Relaxed point defects in SrSiO3 (Pm-3m)

Each is one defect in a periodic cell, named by the atoms that it adds and removes. Nearby atoms may have rearranged, and its site needn't be the most stable one. Unless it was free, the lattice is the bulk crystal's, which may come from another functional.

P in place of one Si atom (O48PSi15Sr16, charge +1), loosely relaxed in r2SCAN:
80
Lattice="7.3154 7.3154 0 7.3154 0 -7.3154 0 7.3154 -7.3154" pbc="T T T"
Sr 10.97 10.97 -14.627
O 12.8 12.801 -14.627
O 9.145 9.141 -14.548
O 9.144 7.392 -12.8
O 7.394 9.14 -12.801
P 9.145 9.144 -12.803
O 10.903 9.139 -12.803
O 9.144 10.884 -12.805
Si 12.802 12.801 -12.803
O 9.144 9.136 -11.057
Sr 7.308 3.661 -10.967
Sr 3.669 7.311 -10.967
Sr 7.313 7.311 -10.971
Sr 10.971 7.317 -10.974
Sr 7.317 10.972 -10.973
Sr 10.967 10.966 -10.978
O 12.799 12.798 -10.979
O 7.328 9.14 -9.15
O 9.145 10.958 -9.15
Si 5.485 5.484 -9.145
O 7.319 5.484 -9.143
Si 9.142 5.483 -9.145
O 10.966 5.486 -9.142
O 5.485 7.318 -9.143
O 9.145 7.324 -9.147
O 12.8 7.317 -9.145
Si 5.486 9.142 -9.146
Si 9.143 9.142 -9.093
O 10.959 9.141 -9.149
Si 12.801 9.142 -9.145
O 5.484 10.965 -9.143
O 12.8 10.966 -9.146
O 7.319 12.802 -9.144
Si 9.143 12.798 -9.144
O 10.967 12.798 -9.148
O 5.492 1.827 -7.305
Sr 3.666 3.663 -7.323
Sr 7.315 3.655 -7.314
O 1.827 5.489 -7.304
O 5.487 5.485 -7.311
O 9.145 5.482 -7.303
Sr 3.655 7.311 -7.317
Sr 7.306 7.307 -7.324
Sr 10.984 7.312 -7.321
O 5.48 9.14 -7.307
O 9.144 9.141 -7.306
Sr 7.306 10.976 -7.326
O 5.492 0.01 -5.488
Si 5.436 1.828 -5.488
O 5.492 3.645 -5.487
Si 1.829 5.436 -5.486
O 0.012 5.49 -5.489
O 3.646 5.49 -5.486
Si 5.487 5.485 -5.488
O 7.33 5.481 -5.488
Si 9.144 5.54 -5.486
O 10.959 5.482 -5.487
O 5.482 7.324 -5.488
O 9.144 7.324 -5.488
Si 5.533 9.144 -5.487
O 7.324 9.142 -5.489
Si 9.144 9.144 -5.487
O 10.964 9.143 -5.488
O 5.481 10.963 -5.488
O 9.144 10.963 -5.489
O 5.493 1.827 -3.671
Sr 3.665 3.66 -3.651
O 1.83 5.49 -3.669
O 5.485 5.486 -3.664
O 9.145 5.483 -3.67
Sr 7.305 7.308 -3.652
O 5.481 9.142 -3.668
O 9.144 9.141 -3.669
Si 1.828 1.826 -1.883
O 1.828 0.008 -1.827
O 0.012 1.826 -1.824
O 3.644 1.826 -1.822
O 1.829 3.642 -1.822
Si 5.486 5.483 -1.83
Sr 0 0 -0.001

P in place of one Si atom (O48PSi15Sr16, charge -1), loosely relaxed in r2SCAN:
80
Lattice="7.3154 7.3154 0 7.3154 0 -7.3154 0 7.3154 -7.3154" pbc="T T T"
Sr 7.399 7.399 -14.547
O 12.801 10.98 -12.794
O 10.979 12.8 -12.795
Si 12.812 12.812 -12.813
O 11.043 9.211 -12.737
O 9.21 11.039 -12.733
P 9.343 9.348 -12.6
Sr 7.305 3.681 -10.95
Sr 3.68 7.304 -10.951
Sr 7.347 7.347 -11.046
O 12.801 9.152 -10.966
O 9.152 12.801 -10.967
O 9.144 5.447 -10.932
O 5.504 5.505 -10.95
O 5.448 9.145 -10.932
O 9.21 9.214 -10.904
Sr 11.052 11.052 -10.893
O 9.144 3.699 -9.184
Si 9.134 5.475 -9.156
O 9.151 7.332 -9.151
O 3.699 9.144 -9.184
Si 5.476 9.134 -9.155
O 7.331 9.15 -9.15
O 5.504 3.681 -9.127
O 3.683 5.505 -9.126
Si 5.516 5.517 -9.115
O 7.322 5.506 -9.125
O 10.982 5.496 -9.136
O 5.505 7.321 -9.126
Si 12.812 9.133 -9.134
Si 9.166 9.167 -9.089
O 10.98 9.151 -9.146
O 5.495 10.985 -9.136
O 9.152 10.98 -9.145
Si 9.133 12.812 -9.134
O 12.753 9.143 -7.355
O 9.143 12.753 -7.356
Sr 7.347 3.586 -7.284
Sr 3.681 3.68 -7.328
O 5.506 5.505 -7.31
O 9.151 5.481 -7.298
Sr 3.589 7.348 -7.283
Sr 7.311 7.313 -7.318
Sr 10.989 7.305 -7.326
O 5.482 9.151 -7.3
O 9.153 9.154 -7.3
Sr 7.304 10.989 -7.329
O 3.651 1.838 -5.478
Si 5.426 1.838 -5.478
O 7.065 1.848 -5.468
O 1.836 3.652 -5.48
O 5.448 3.7 -5.486
Si 1.838 5.426 -5.477
O 3.7 5.446 -5.487
Si 5.476 5.477 -5.496
O 7.332 5.481 -5.481
Si 9.166 5.544 -5.465
O 1.847 7.064 -5.471
O 5.481 7.331 -5.48
O 9.154 7.332 -5.478
O 12.752 7.276 -5.488
Si 5.541 9.167 -5.465
O 7.331 9.155 -5.477
Si 9.152 9.153 -5.478
O 7.276 12.752 -5.488
O 1.836 1.836 -3.664
Sr 7.277 3.655 -3.66
Sr 3.651 7.276 -3.665
Sr 3.676 3.678 -3.637
O 5.495 5.496 -3.646
Sr 7.304 7.303 -3.643
Si 1.838 1.839 -1.889
O 9.143 7.276 -1.878
O 7.276 9.143 -1.879
Si 5.505 5.506 -1.81
O 7.307 5.488 -1.828
O 5.487 7.309 -1.829
O 1.847 1.845 -0.251
Sr 3.652 3.652 -0.041
O 5.486 5.487 -0.007

P in place of one Si atom (O48PSi15Sr16, atomic moments summing to 0.8 μB), relaxed in r2SCAN:
80
Lattice="7.3154 7.3154 0 7.3154 0 -7.3154 0 7.3154 -7.3154" pbc="T T T"
Sr 7.382 7.381 -14.566
O 10.926 9.174 -12.772
O 9.174 10.927 -12.77
O 12.784 10.956 -12.796
O 10.956 12.786 -12.796
Si 12.814 12.814 -12.808
P 9.328 9.33 -12.617
Sr 7.312 3.679 -10.952
O 5.497 5.497 -10.96
Sr 3.68 7.313 -10.951
Sr 7.334 7.336 -11.021
O 12.784 9.15 -10.991
O 9.174 9.177 -11.019
O 9.15 12.786 -10.991
O 9.146 5.463 -10.94
O 5.465 9.147 -10.94
Sr 11.037 11.037 -10.909
O 9.146 3.691 -9.168
Si 9.139 5.474 -9.157
O 3.691 9.147 -9.167
Si 5.475 9.139 -9.156
O 10.956 9.15 -9.161
O 9.15 10.956 -9.161
O 5.497 3.671 -9.134
O 3.672 5.497 -9.134
Si 5.511 5.511 -9.12
O 7.324 5.504 -9.127
O 10.979 5.498 -9.133
O 5.504 7.324 -9.127
O 9.15 7.345 -9.146
O 7.345 9.149 -9.144
Si 12.814 9.138 -9.132
O 5.498 10.98 -9.133
Si 9.138 12.814 -9.132
Si 9.157 9.157 -9.045
Sr 7.334 3.61 -7.295
Sr 3.68 3.68 -7.318
O 5.504 5.504 -7.308
O 9.15 5.486 -7.286
Sr 3.611 7.335 -7.296
Sr 7.312 7.312 -7.319
Sr 10.994 7.31 -7.321
O 5.486 9.15 -7.286
O 12.759 9.145 -7.346
O 9.158 9.157 -7.284
Sr 7.311 10.995 -7.321
O 9.145 12.76 -7.346
O 3.662 1.842 -5.474
Si 5.454 1.839 -5.476
O 7.139 1.846 -5.47
O 1.841 3.662 -5.475
O 5.465 3.691 -5.484
Si 1.839 5.454 -5.476
O 3.691 5.464 -5.484
Si 5.475 5.476 -5.492
O 7.345 5.487 -5.482
Si 9.157 5.587 -5.475
O 1.846 7.138 -5.467
O 5.486 7.345 -5.481
O 9.158 7.347 -5.474
O 12.759 7.286 -5.486
Si 5.586 9.157 -5.474
O 7.347 9.158 -5.473
Si 9.168 9.168 -5.463
O 7.285 12.759 -5.485
O 1.841 1.841 -3.654
Sr 7.282 3.662 -3.653
O 5.498 5.499 -3.651
Sr 3.661 7.282 -3.653
Sr 3.676 3.675 -3.64
Sr 7.31 7.31 -3.636
Si 1.839 1.84 -1.861
O 9.146 7.286 -1.871
O 7.285 9.146 -1.872
Si 5.504 5.504 -1.811
O 7.316 5.488 -1.828
O 5.488 7.317 -1.827
O 1.846 1.849 -0.178
Sr 3.661 3.662 -0.034
O 5.488 5.488 0.001
